Relaxed surfaces of TbNi4B (P6/mmm)

Miller indices refer to the conventional cell with roughly a = 4.9 Å, c = 6.9 Å. A slab's termination, or an adsorbate's site, needn't be the most stable one. Unless it was free, the lattice is the bulk crystal's, which may come from another functional.

A (0001) slab (4 B, 16 Ni and 4 Tb atoms), relaxed in RPBE with the first 9 atoms held:
24
Lattice="5.0399 0 0 -2.5199 4.3646 0 0 0 27.3557" pbc="T T F"
Tb 0 0 12.647
Ni 2.52 1.455 12.647
Ni 0 2.91 12.647
Ni 2.52 0 14.708
Ni -1.26 2.182 14.708
Ni 1.26 2.182 14.708
Tb 0 0 16.156
B 2.52 1.455 16.156
B 0 2.91 16.156
Ni 2.52 0 7.732
Ni -1.26 2.182 7.732
Ni 1.26 2.182 7.732
Tb 0 0 9.037
B 2.52 1.455 9.128
B 0 2.91 9.128
Ni 2.52 0 10.605
Ni -1.26 2.182 10.605
Ni 1.26 2.182 10.605
Ni 2.52 0 17.61
Ni -1.26 2.182 17.61
Ni 1.26 2.182 17.61
Ni 2.52 1.455 19.636
Ni 0 2.91 19.636
Tb 0 0 19.661

A (0001) slab with C added as an adsorbate (4 B, 1 C, 16 Ni and 4 Tb atoms), relaxed in RPBE with the first 18 atoms held:
25
Lattice="5.0399 0 0 -2.5199 4.3646 0 0 0 27.3557" pbc="T T F"
Ni 2.52 0 6.482
Ni -1.26 2.182 6.482
Ni 1.26 2.182 6.482
Tb 0 0 7.787
B 2.52 1.455 7.878
B 0 2.91 7.878
Ni 2.52 0 9.355
Ni -1.26 2.182 9.355
Ni 1.26 2.182 9.355
Tb 0 0 11.397
Ni 2.52 1.455 11.397
Ni 0 2.91 11.397
Ni 2.52 0 13.458
Ni -1.26 2.182 13.458
Ni 1.26 2.182 13.458
Tb 0 0 14.906
B 2.52 1.455 14.906
B 0 2.91 14.906
Ni 2.52 0 16.346
Ni -1.26 2.182 16.341
Ni 1.26 2.182 16.341
Ni 2.52 1.579 18.4
Ni 0 2.785 18.4
Tb 0 0 18.519
C 2.52 0 19.137

A (0001) slab with O added as an adsorbate (4 B, 16 Ni, 1 O and 4 Tb atoms), relaxed in RPBE with the first 18 atoms held:
25
Lattice="5.0399 0 0 -2.5199 4.3646 0 0 0 27.3557" pbc="T T F"
Ni 2.52 0 6.482
Ni -1.26 2.182 6.482
Ni 1.26 2.182 6.482
Tb 0 0 7.787
B 2.52 1.455 7.878
B 0 2.91 7.878
Ni 2.52 0 9.355
Ni -1.26 2.182 9.355
Ni 1.26 2.182 9.355
Tb 0 0 11.397
Ni 2.52 1.455 11.397
Ni 0 2.91 11.397
Ni 2.52 0 13.458
Ni -1.26 2.182 13.458
Ni 1.26 2.182 13.458
Tb 0 0 14.906
B 2.52 1.455 14.906
B 0 2.91 14.906
Ni -1.258 2.18 16.313
Ni 1.264 2.168 16.367
Ni 0.011 4.354 16.367
Ni 2.555 1.451 18.367
Ni -0.015 2.877 18.367
Tb -0.024 0.041 18.633
O -1.044 1.809 19.542

A (0001) slab with O added as an adsorbate (4 B, 16 Ni, 1 O and 4 Tb atoms), relaxed in RPBE with the first 18 atoms held:
25
Lattice="5.0399 0 0 -2.5199 4.3646 0 0 0 27.3557" pbc="T T F"
Ni 2.52 0 6.482
Ni -1.26 2.182 6.482
Ni 1.26 2.182 6.482
Tb 0 0 7.787
B 2.52 1.455 7.878
B 0 2.91 7.878
Ni 2.52 0 9.355
Ni -1.26 2.182 9.355
Ni 1.26 2.182 9.355
Tb 0 0 11.397
Ni 2.52 1.455 11.397
Ni 0 2.91 11.397
Ni 2.52 0 13.458
Ni -1.26 2.182 13.458
Ni 1.26 2.182 13.458
Tb 0 0 14.906
B 2.52 1.455 14.906
B 0 2.91 14.906
Ni -1.26 2.182 16.315
Ni 2.52 0 16.35
Ni 1.26 2.182 16.35
Ni 2.511 1.449 18.348
Ni 0.009 2.915 18.348
Tb 0 0 18.694
O -1.26 2.182 19.512

A (11-22) slab (12 B, 48 Ni and 12 Tb atoms), relaxed in r2SCAN:
72
Lattice="8.4753 0 0 0 8.5612 0 0 0 27.0908" pbc="T T F"
Ni 0.326 0 7.857
Tb 1.272 4.281 8.386
B 1.389 1.497 8.482
Ni 3.258 2.209 8.508
Ni 3.258 6.352 8.508
B 1.389 7.064 8.482
Tb 5.522 0 8.592
Ni 7.953 2.124 8.726
Ni 5.488 2.969 8.673
Ni 5.488 5.593 8.673
Ni 7.953 6.437 8.726
Ni 2.52 0 9.243
Ni 7.255 4.281 9.699
Ni 1.812 2.16 10.365
Ni 1.812 6.401 10.365
Tb 8.412 0 10.503
Ni 4.187 1.402 10.517
B 8.417 2.86 10.506
B 8.417 5.702 10.506
Ni 4.187 7.159 10.517
Tb 4.074 4.281 10.622
Ni 6.516 2.143 10.7
Ni 6.516 6.418 10.7
Ni 1.098 4.281 11.339
Ni 5.785 0 11.705
Ni 0.353 2.146 12.353
Ni 0.353 6.415 12.353
Tb 2.718 0 12.517
B 6.945 1.429 12.531
Tb 6.952 4.281 12.536
B 6.945 7.132 12.531
Ni 2.684 2.842 12.591
Ni 2.684 5.719 12.591
Ni 5.057 2.133 12.722
Ni 5.057 6.428 12.722
Ni 8.106 0 13.363
Ni 4.348 4.281 13.727
Ni 7.397 2.148 14.368
Ni 7.397 6.413 14.368
Ni 1.294 1.438 14.5
Ni 1.294 7.123 14.5
Tb 5.502 0 14.555
B 5.509 2.852 14.559
Tb 1.261 4.281 14.573
B 5.509 5.71 14.559
Ni 3.626 2.135 14.738
Ni 3.626 6.426 14.738
Ni 6.669 4.281 15.385
Ni 2.881 0 15.752
Ni 5.938 2.138 16.39
Ni 5.938 6.424 16.39
Tb 8.38 0 16.469
B 4.037 1.421 16.585
Ni 8.267 2.878 16.574
Tb 4.042 4.281 16.588
Ni 8.267 5.683 16.574
B 4.037 7.14 16.585
Ni 2.167 2.121 16.725
Ni 2.167 6.441 16.725
Ni 5.199 0 17.392
Ni 1.459 4.281 17.848
Ni 6.966 1.312 18.418
Ni 4.501 2.157 18.365
Ni 4.501 6.405 18.365
Ni 6.966 7.249 18.418
Tb 6.932 4.281 18.499
Ni 0.72 2.072 18.583
B 2.59 2.784 18.609
B 2.59 5.777 18.609
Ni 0.72 6.489 18.583
Tb 2.707 0 18.705
Ni 3.653 4.281 19.234

A (10-11) slab (12 B, 48 Ni and 12 Tb atoms), relaxed in r2SCAN:
72
Lattice="8.4753 0 0 -2.8827 9.456 0 0 0 26.2858" pbc="T T F"
Tb 2.67 0.809 7.731
Ni 5.539 4.245 8.488
Ni 1.758 8.472 8.549
Ni 4.057 9.012 8.492
Ni 3.316 3.408 8.552
Ni 0.194 1.348 8.805
B 1.374 2.962 8.824
Ni -0.451 3.736 8.831
Ni -1.192 6.099 8.829
B -0.104 7.76 8.82
Ni -1.986 8.443 8.8
Tb 4.061 6.391 9.449
Tb 5.588 1.712 9.592
B 1.356 0.412 10.116
B -0.059 5.151 10.113
Ni 1.051 6.784 10.15
Ni 1.783 4.417 10.154
Ni 2.529 2.041 10.28
Ni 0.347 9.166 10.277
Ni 6.509 4.57 10.592
Ni 5.065 9.293 10.602
Ni 4.155 3.888 10.716
Ni 2.737 8.543 10.703
Tb -0.066 2.578 11.319
Tb -1.537 7.268 11.305
Ni 2.72 5.997 11.856
Ni 4.131 1.257 11.971
Ni 1.79 0.539 12.08
Ni 0.387 5.291 12.073
Ni 6.495 0.692 12.396
Ni 5.784 3.059 12.398
Ni 5.052 5.413 12.395
Ni 4.323 7.772 12.392
B 6.959 4.706 12.541
B 5.495 9.424 12.552
Tb 1.267 8.109 13.135
Tb 2.712 3.439 13.151
B 6.959 2.124 13.734
B 5.495 6.841 13.745
Ni 0.366 1.4 13.89
Ni -0.344 3.775 13.894
Ni -1.073 6.135 13.891
Ni -1.805 8.489 13.888
Ni 5.071 1.553 14.206
Ni 3.592 6.257 14.213
Ni 2.73 0.834 14.315
Ni 1.259 5.55 14.43
Tb 5.515 4.28 14.981
Tb 4.044 8.97 14.967
Ni 1.242 3.005 15.583
Ni -0.176 7.659 15.569
Ni 7.389 2.255 15.683
Ni 5.945 6.978 15.693
Ni 4.333 0.051 16.006
Ni 3.632 2.381 16.008
Ni 2.927 4.764 16.136
Ni 2.196 7.13 16.132
B 5.506 1.679 16.17
B 4.037 6.396 16.173
Tb 1.273 0.38 16.694
Tb -0.082 5.157 16.837
Ni 6.667 0.743 17.481
Ni 5.965 3.104 17.486
B 4.083 3.788 17.466
Ni 5.171 5.448 17.457
Ni 4.429 7.812 17.455
B 2.605 8.586 17.462
Ni 2.221 3.076 17.737
Ni 0.663 8.139 17.733
Ni -0.078 2.536 17.794
Ni -1.561 7.302 17.798
Tb 4.191 1.282 18.555

A (21-33) slab (16 B, 64 Ni and 16 Tb atoms), relaxed in r2SCAN with the first 36 atoms held:
96
Lattice="8.4753 0 0 -1.4413 12.9978 0 0 0 25.7935" pbc="T T F"
Tb 1.355 4.849 10.996
Ni 3.241 2.709 11.161
Ni 5.593 3.44 11.216
Ni 2.52 9.208 11.161
B 1.355 2.03 11.437
Ni 7.945 2.761 11.492
Tb 5.593 0.62 11.657
Ni 1.799 11.478 11.822
B -0.086 12.208 11.877
Ni 4.151 10.799 12.098
Ni 7.224 5.03 12.153
Ni 6.503 11.529 12.153
Tb -0.086 9.389 12.318
Ni 2.52 0.749 12.483
Ni 1.799 7.248 12.483
Ni 4.151 7.979 12.539
B -0.086 6.569 12.759
Ni 6.503 7.3 12.814
Tb 4.151 5.16 12.979
Ni 1.799 3.019 13.145
B -0.086 3.75 13.2
Ni 4.151 2.34 13.42
Ni 6.503 3.071 13.475
Ni 5.783 9.57 13.475
Tb -0.086 0.93 13.641
Ni 1.079 5.289 13.806
Ni 0.358 11.788 13.806
Ni 2.71 12.518 13.861
B 6.948 11.109 14.081
Ni 5.062 11.839 14.137
Tb 2.71 9.699 14.302
Ni 0.358 7.558 14.467
B 6.948 8.289 14.522
Ni 2.71 6.879 14.742
Ni 5.783 1.111 14.798
Ni 5.062 7.61 14.798
Tb 6.736 12.855 7.949
Ni 4.688 10.814 8.037
B 2.869 11.566 7.956
Tb 2.719 8.743 8.227
Ni 6.958 10.061 8.263
Ni 1.009 10.971 8.259
Ni 1.754 4.438 8.359
Ni 5.405 0.09 8.659
B 2.826 6.012 8.736
Ni 4.698 6.718 8.66
Ni 6.942 7.477 8.677
Ni 0.923 6.674 8.893
Tb 6.945 4.534 9.062
B 2.835 3.088 9.208
Ni 4.708 2.341 9.279
Ni 6.99 1.734 9.487
Ni 0.935 2.435 9.509
Ni 0.216 8.951 9.52
Tb 2.809 0.354 9.561
Ni 3.96 4.658 9.722
Ni 3.21 11.122 9.867
Ni 5.571 11.84 10
B 1.349 10.481 10.128
Ni -0.53 11.229 10.156
Tb 5.532 9.054 10.403
Ni 3.236 6.96 10.496
B 1.372 7.672 10.545
Ni 0.199 0.492 10.82
Ni 5.611 6.214 10.781
Ni -0.531 6.987 10.826
Tb 6.926 5.468 14.986
Ni 0.343 3.34 15.124
Ni -0.378 9.816 15.094
Ni 2.676 4.091 15.186
B 6.919 2.654 15.416
Tb 2.78 1.222 15.545
Ni 5.052 3.363 15.456
Ni -1.118 12.117 15.761
B 5.476 12.835 15.841
Ni 1.151 11.36 16.143
Ni 3.614 12.167 16.059
Ni 4.333 5.664 16.227
Ni 8.081 1.381 16.425
Ni 7.384 7.806 16.398
Ni 1.304 8.675 16.443
Tb 5.627 9.976 16.514
Ni 3.609 8.004 16.658
B 5.454 7.233 16.75
Tb 1.364 5.812 16.881
Ni 7.377 3.65 17.068
Ni 1.368 2.832 17.247
B 5.469 4.307 17.218
Ni 3.597 3.615 17.296
Ni 2.97 10.236 17.276
Ni 1.39 0.256 17.59
Ni 6.529 5.876 17.613
Tb 5.547 1.578 17.725
Ni 5.852 12.453 17.708
Ni 2.22 12.482 17.912
B 4.038 11.769 17.982

A (10-12) slab (8 B, 32 Ni and 8 Tb atoms), relaxed in r2SCAN:
48
Lattice="4.9428 0 0 0 10.9861 0 0 0 25.6629" pbc="T T F"
Ni 2.471 1.451 7.816
B 2.471 3.399 7.996
Ni 0 8.573 8.165
Tb 0 2.179 8.576
Ni 1.211 4.717 8.728
Ni 3.732 4.717 8.728
Tb 2.471 7.532 8.879
Ni 1.232 10.548 9.027
Ni 3.711 10.548 9.027
Ni 0 6.59 9.618
B 2.471 1.015 9.681
Ni 2.471 3.059 9.952
Ni 0 8.947 10.435
B 0 10.971 10.536
Ni 2.471 5.408 10.669
Ni 1.223 1.42 11.221
Ni 3.72 1.42 11.221
Tb 0 4.278 11.469
Tb 2.471 9.831 11.489
Ni 1.234 7.23 11.709
Ni 3.709 7.23 11.709
Ni 2.471 3.187 12.414
B 0 8.693 12.408
Ni 0 10.71 12.556
Ni 2.471 5.569 13.107
Ni 0 2.106 13.249
B 2.471 7.586 13.254
Ni 1.237 9.049 13.954
Ni 3.706 9.049 13.954
Tb 2.471 1.015 14.194
Tb 0 6.449 14.174
Ni 1.249 3.873 14.442
Ni 3.694 3.873 14.442
Ni 0 10.871 14.994
B 2.471 5.308 15.126
Ni 2.471 7.332 15.228
Ni 0 2.234 15.711
B 0 4.279 15.982
Ni 2.471 9.689 16.045
Ni 1.239 5.731 16.636
Ni 3.704 5.731 16.636
Tb 0 8.747 16.783
Ni 1.261 0.576 16.935
Ni 3.682 0.576 16.935
Tb 2.471 3.114 17.087
Ni 2.471 7.706 17.498
B 0 1.894 17.667
Ni 0 3.842 17.847

A (30-31) slab (16 B, 64 Ni and 16 Tb atoms), relaxed in r2SCAN with the first 36 atoms held:
96
Lattice="4.9428 0 0 2.4714 21.0932 0 0 0 26.8485" pbc="T T F"
Ni 3.707 17.824 11.474
Ni 6.179 17.824 11.474
Ni 4.943 7.839 11.591
B 4.943 2.212 11.882
Tb 2.471 9.244 11.882
B 4.943 16.275 11.882
Ni 4.943 10.648 12.173
Ni 1.236 0.663 12.289
Ni 3.707 0.663 12.289
Ni 4.943 5.583 12.58
Tb 2.471 12.614 12.58
Ni 4.943 19.645 12.58
Ni 1.236 3.472 12.871
Ni 3.707 3.472 12.871
Ni 4.943 14.581 12.988
B 2.471 1.923 13.279
B 4.943 8.954 13.279
Tb 2.471 15.985 13.279
Ni 4.943 17.389 13.57
Ni 1.236 7.405 13.686
Ni 3.707 7.405 13.686
Ni 2.471 5.294 13.977
Ni 4.943 12.325 13.977
Tb 2.471 19.356 13.977
Ni 1.236 10.213 14.268
Ni 3.707 10.213 14.268
Ni 2.471 0.229 14.385
Tb 4.943 1.633 14.676
B 2.471 8.664 14.676
B 4.943 15.695 14.676
Ni 2.471 3.038 14.967
Ni 3.707 14.146 15.083
Ni 6.179 14.146 15.083
Tb 4.943 5.004 15.374
Ni 2.471 12.035 15.374
Ni 4.943 19.066 15.374
B 2.471 3.009 7.846
Ni 1.221 1.587 8.182
Ni 3.721 1.587 8.182
Ni 2.471 20.504 8.585
Ni 1.257 4.286 8.65
Ni 3.685 4.286 8.651
Tb 4.943 13.288 8.703
Ni 2.472 6.381 8.821
Ni 2.471 15.342 8.86
Tb 4.942 16.884 9.034
B 4.942 2.817 9.077
B 2.472 9.836 9.187
Ni 2.471 18.315 9.428
Ni 4.943 6.242 9.524
Ni 1.247 8.389 9.492
Ni 3.695 8.389 9.492
Tb 4.943 20.302 9.848
Ni 2.471 13.149 9.853
Ni 3.701 11.043 10.033
Ni 6.185 11.043 10.032
Ni 4.942 1.115 10.22
B 2.471 16.58 10.361
Tb 2.471 2.537 10.502
B 4.943 9.554 10.472
Ni 4.943 3.945 10.768
Ni 3.723 15.024 10.875
Ni 6.162 15.024 10.876
Ni 4.942 12.89 11.239
Ni 2.472 19.949 11.162
Tb 2.471 5.871 11.265
Ni 3.721 16.937 15.686
Ni 6.165 16.937 15.686
Ni 2.472 6.937 15.792
B 2.472 1.345 16.087
Tb 4.943 8.344 16.059
B 2.471 15.38 16.191
Ni 2.472 9.774 16.333
Ni 3.724 20.902 16.515
Ni 6.162 20.902 16.515
Tb 4.943 11.661 16.708
Ni 2.471 18.789 16.812
Ni 1.23 2.621 17.014
Ni 3.713 2.621 17.014
Ni 2.472 4.699 17.007
Ni 2.472 13.646 17.127
B 2.472 8.073 17.477
Tb 4.944 15.044 17.524
B 4.943 1.056 17.563
Ni 2.472 16.57 17.718
Ni 1.215 6.607 17.916
Ni 3.729 6.608 17.917
Tb 4.943 18.586 17.948
Ni 4.943 4.478 17.967
Ni 2.472 11.47 17.98
Ni 1.25 9.298 18.374
Ni 3.693 9.298 18.374
Ni 2.472 20.505 18.554
B 4.943 7.879 18.723
Tb 2.471 0.995 18.896
Ni 4.943 2.26 19.038

A (21-33) slab (16 B, 64 Ni and 16 Tb atoms), relaxed in r2SCAN with the first 37 atoms held:
96
Lattice="8.4753 0 0 -1.4413 12.9978 0 0 0 25.9587" pbc="T T F"
Ni 5.062 11.839 10.996
Tb 2.71 9.699 11.161
Ni 0.358 7.558 11.326
B 6.948 8.289 11.381
Ni 2.71 6.879 11.602
Ni 5.783 1.111 11.657
Ni 5.062 7.61 11.657
Tb 6.948 5.47 11.822
Ni 0.358 3.329 11.987
Ni 2.71 4.06 12.043
Ni -0.363 9.828 11.987
B 6.948 2.65 12.263
Ni 5.062 3.381 12.318
Tb 2.71 1.24 12.483
Ni -1.083 12.098 12.649
B 5.506 12.828 12.704
Ni 1.269 11.419 12.924
Ni 4.341 5.65 12.979
Ni 3.621 12.149 12.979
Tb 5.506 10.009 13.145
Ni 8.113 1.37 13.31
Ni 7.392 7.868 13.31
Ni 1.269 8.599 13.365
B 5.506 7.189 13.585
Ni 3.621 7.92 13.641
Tb 1.269 5.78 13.806
Ni 7.392 3.639 13.971
B 5.506 4.37 14.026
Ni 1.269 2.96 14.246
Ni 3.621 3.691 14.302
Ni 2.9 10.19 14.302
Tb 5.506 1.55 14.467
Ni 6.671 5.909 14.632
Ni 5.951 12.408 14.632
Ni 1.269 0.141 14.687
B 4.065 11.729 14.908
Ni 2.179 12.459 14.963
Ni 0.331 0.53 7.86
Tb 1.216 4.855 7.887
B 1.382 2.109 8.243
Ni 3.226 2.846 8.171
Ni 5.52 3.353 8.266
Ni 7.954 2.762 8.396
Ni 2.458 9.229 8.372
Tb 5.505 0.546 8.578
B -0.03 12.151 8.703
Ni 1.804 11.417 8.813
Tb -0.19 9.346 8.986
Ni 4.142 10.72 9.028
Ni 7.235 5.021 9.07
Ni 6.534 11.564 9.065
Ni 2.521 0.743 9.228
Ni 1.81 7.231 9.378
B -0.073 6.597 9.536
Ni 4.133 8.051 9.458
Ni 6.522 7.271 9.739
Tb 4.133 5.192 9.883
Ni 1.805 3.042 10.015
B -0.07 3.752 10.062
Ni 4.189 2.326 10.259
Ni 6.522 3.055 10.359
Ni 5.816 9.572 10.358
Tb -0.061 0.924 10.482
Ni 1.097 5.291 10.636
Ni 0.356 11.767 10.661
Ni 2.718 12.56 10.713
B 6.97 11.107 10.938
Tb -0.107 10.321 15.06
Ni 5.947 8.172 15.31
B 4.063 8.925 15.337
Ni -0.17 7.511 15.523
Ni 2.188 8.261 15.597
Ni 2.908 1.702 15.702
Ni 5.911 3.97 15.938
Tb 4.046 6.097 15.869
Ni 5.207 10.455 15.934
Ni -0.196 4.66 15.994
B 4.028 3.245 16.21
Ni 2.179 3.989 16.295
Tb -0.071 1.852 16.471
Ni 4.506 12.733 16.564
B 4.065 0.407 16.737
Ni 6.974 11.889 16.779
Ni 0.747 12.664 16.814
Ni 1.47 6.351 16.997
Ni 5.177 1.982 17.184
Ni 4.413 8.477 17.206
Ni 6.93 9.331 17.192
Tb 2.704 10.683 17.241
Ni 0.714 8.615 17.427
B 2.557 7.916 17.528
Tb 7.043 6.458 17.647
Ni 4.301 4.223 17.843
B 2.517 4.986 17.944
Ni 6.857 3.705 18.006
Ni 0.67 4.406 18.132

A (20-21) slab (12 B, 48 Ni and 12 Tb atoms), relaxed in r2SCAN with the first 26 atoms held:
72
Lattice="4.9428 0 0 2.4714 14.4195 0 0 0 27.3023" pbc="T T F"
Tb 2.471 5.304 11.437
B 4.943 1.593 11.778
Ni 1.236 0.012 12.033
Ni 3.707 0.012 12.033
Ni 4.943 7.221 12.033
Ni 4.943 12.302 12.118
Tb 2.471 8.591 12.459
Ni 4.943 4.88 12.8
Ni 1.236 2.751 12.885
Ni 3.707 2.751 12.885
Ni 4.943 9.96 12.885
B 2.471 1.169 13.14
Tb 2.471 11.878 13.481
B 4.943 8.167 13.821
Ni 1.236 6.586 14.077
Ni 3.707 6.586 14.077
Ni 4.943 13.796 14.077
Ni 2.471 4.456 14.162
Tb 4.943 0.746 14.503
Ni 4.943 11.454 14.843
Ni 2.471 2.115 14.928
Ni 3.707 9.325 14.928
Ni 6.179 9.325 14.928
B 2.471 7.744 15.184
Tb 4.943 4.033 15.525
B 2.471 0.322 15.865
B 2.472 2.765 7.829
Ni 1.221 1.315 8.028
Ni 3.722 1.315 8.028
Ni 2.472 8.37 8.062
Ni 2.471 13.537 8.234
Tb 4.943 9.732 8.331
Ni 1.257 3.953 8.753
Ni 3.686 3.953 8.753
Ni 2.471 11.255 8.81
Ni 2.471 6.075 8.917
B 4.943 2.45 9.041
Tb 4.942 13.171 9.446
B 2.471 9.46 9.617
Ni 4.943 5.767 9.849
Ni 4.943 0.652 10.019
Ni 3.704 7.848 10.029
Ni 6.182 7.848 10.029
Tb 2.471 2.03 10.428
Ni 2.471 12.727 10.706
Ni 4.943 3.417 10.831
Ni 3.716 10.586 10.8
Ni 6.169 10.586 10.8
B 4.943 9.026 11.08
Ni 2.471 5.955 16.14
Ni 2.472 11.022 16.232
Ni 3.713 13.182 16.165
Ni 6.173 13.182 16.165
Tb 4.943 7.305 16.534
Ni 2.471 3.635 16.834
Ni 2.471 8.666 16.946
Ni 1.253 1.469 16.991
Ni 3.69 1.469 16.991
B 2.471 14.3 17.383
Tb 4.943 10.541 17.512
B 2.471 6.871 17.933
Ni 2.472 12.47 18.131
Ni 4.943 3.248 18.18
Ni 1.22 5.356 18.243
Ni 3.723 5.356 18.243
Ni 2.472 10.206 18.734
Tb 4.943 13.872 18.665
Ni 3.691 7.992 18.943
Ni 6.194 7.992 18.943
Ni 4.943 0.987 18.978
B 4.943 6.547 19.16
Tb 2.472 2.993 19.317

A (11-20) slab (10 B, 40 Ni and 10 Tb atoms), relaxed in r2SCAN:
60
Lattice="6.8847 0 0 0 8.5612 0 0 0 27.7371" pbc="T T F"
Ni 1.922 6.356 7.856
Ni 4.963 6.356 7.856
Tb 3.442 4.282 8.848
B 3.442 7.082 8.804
Ni 0 7.307 8.936
Ni 2.102 0.014 8.95
Ni 4.783 0.014 8.95
B 3.442 1.383 9.014
Ni 0 1.244 9.232
Tb 0 4.391 9.175
Ni 2.038 2.191 10.074
Ni 4.847 2.191 10.074
Ni 1.99 6.418 10.167
Ni 4.895 6.418 10.167
Tb 3.442 -0.001 11.391
Ni 0 2.809 11.36
B 3.442 2.879 11.362
Ni 2.013 4.289 11.377
Ni 4.872 4.289 11.377
B 3.442 5.714 11.355
Ni 0 5.726 11.475
Tb 0 8.536 11.506
Ni 2.029 2.15 12.616
Ni 4.856 2.15 12.616
Ni 2.032 6.418 12.633
Ni 4.852 6.418 12.633
Ni 1.998 0.007 13.869
Ni 4.887 0.007 13.869
B 3.442 1.421 13.869
Ni 0 1.48 13.869
Tb 0 4.249 13.869
Tb 3.442 4.278 13.869
Ni 0 7.071 13.869
B 3.442 7.159 13.869
Ni 2.029 2.15 15.121
Ni 4.856 2.15 15.121
Ni 2.032 6.418 15.104
Ni 4.852 6.418 15.104
Tb 0 8.536 16.231
Tb 3.442 -0.001 16.347
Ni 0 5.726 16.262
Ni 0 2.809 16.377
B 3.442 2.879 16.375
Ni 2.013 4.289 16.36
Ni 4.872 4.289 16.36
B 3.442 5.714 16.383
Ni 1.99 6.418 17.57
Ni 4.895 6.418 17.57
Ni 2.038 2.191 17.663
Ni 4.847 2.191 17.663
Ni 0 1.244 18.505
Tb 0 4.391 18.562
B 3.442 1.383 18.723
Ni 2.102 0.014 18.787
Ni 4.783 0.014 18.787
Ni 0 7.307 18.801
Tb 3.442 4.282 18.889
B 3.442 7.082 18.933
Ni 1.922 6.356 19.881
Ni 4.963 6.356 19.881

A (21-32) slab (14 B, 56 Ni and 14 Tb atoms), relaxed in r2SCAN with the first 30 atoms held:
84
Lattice="8.4753 0 0 -2.71 11.7381 0 0 0 25.6298" pbc="T T F"
Ni 2.883 0.666 11.229
B 1.528 6.535 11.229
Ni 1.804 10.562 11.351
Ni 2.693 4.922 11.595
Ni 4.324 3.08 11.717
B 2.969 8.949 11.717
Ni 6.676 2.445 12.083
Ni 1.083 8.314 12.083
Tb 5.765 5.494 12.205
Tb 4.41 11.363 12.205
Ni 1.972 2.674 12.327
Ni 4.855 8.543 12.327
B 0.086 2.039 12.693
Ni -1.269 7.908 12.693
Ni 0.363 6.066 12.815
Ni 1.251 0.426 13.059
B 1.528 4.453 13.181
Ni 0.173 10.322 13.181
Ni -0.358 3.818 13.547
Ni 2.525 9.687 13.547
Tb 4.324 0.998 13.669
Tb 2.969 6.867 13.669
Ni 3.413 4.047 13.791
Ni -2.179 9.916 13.791
Ni 5.765 3.412 14.157
B 4.41 9.281 14.157
Ni 7.397 1.57 14.279
Ni 5.575 7.669 14.523
Ni -1.269 5.827 14.645
B -2.624 11.696 14.645
Tb 5.813 1.259 7.819
Ni 5.212 4.051 7.856
Ni 3.585 10.157 8.029
Ni 0.379 4.499 8.072
Tb 4.558 7.211 8.073
B 7.09 3.729 8.264
Ni 5.928 9.735 8.458
Ni -1.141 7.863 8.58
Ni -0.187 2.18 8.72
B 0.08 6.29 8.737
Ni 1.451 0.174 8.922
Ni 6.705 5.559 9.058
Tb 1.479 8.691 9.132
Ni 1.057 11.516 9.18
Tb 2.882 2.754 9.335
Ni 1.943 5.878 9.388
Ni 4.846 11.677 9.443
B 2.917 10.999 9.654
Ni 4.32 5.159 9.776
Ni 5.936 3.285 9.905
Ni 4.147 9.398 10.158
B 7.122 1.709 10.259
Ni 5.779 7.553 10.335
Ni 5.247 1.057 10.586
Ni -0.326 6.948 10.619
Tb 0.077 4.135 10.72
Ni 3.401 7.178 10.848
Ni 0.544 1.297 10.868
Tb -1.242 9.973 10.854
Ni 1.108 5.189 15.007
Tb 0.098 8.29 14.998
Ni 3.978 11.048 14.994
Tb 1.512 2.368 15.13
Ni -0.75 11.257 15.235
Ni 4.852 5.431 15.352
B 3.021 4.762 15.634
Ni 3.31 8.74 15.741
Ni 1.727 10.642 15.756
Ni 5.69 1.275 16.007
Ni 4.133 3.142 16.03
B 4.523 7.207 16.203
Ni 8.117 0.705 16.434
Ni 2.696 6.529 16.432
Tb 7.124 3.801 16.498
Ni 6.431 6.868 16.599
Ni 3.352 0.92 16.713
Tb 5.728 9.663 16.714
Ni 0.26 6.325 16.927
B 1.473 0.21 17.112
Ni 1.862 4.306 17.129
Ni 1.368 8.489 17.164
Ni -0.062 10.373 17.267
B 2.902 2.68 17.42
Ni 1.18 1.991 17.777
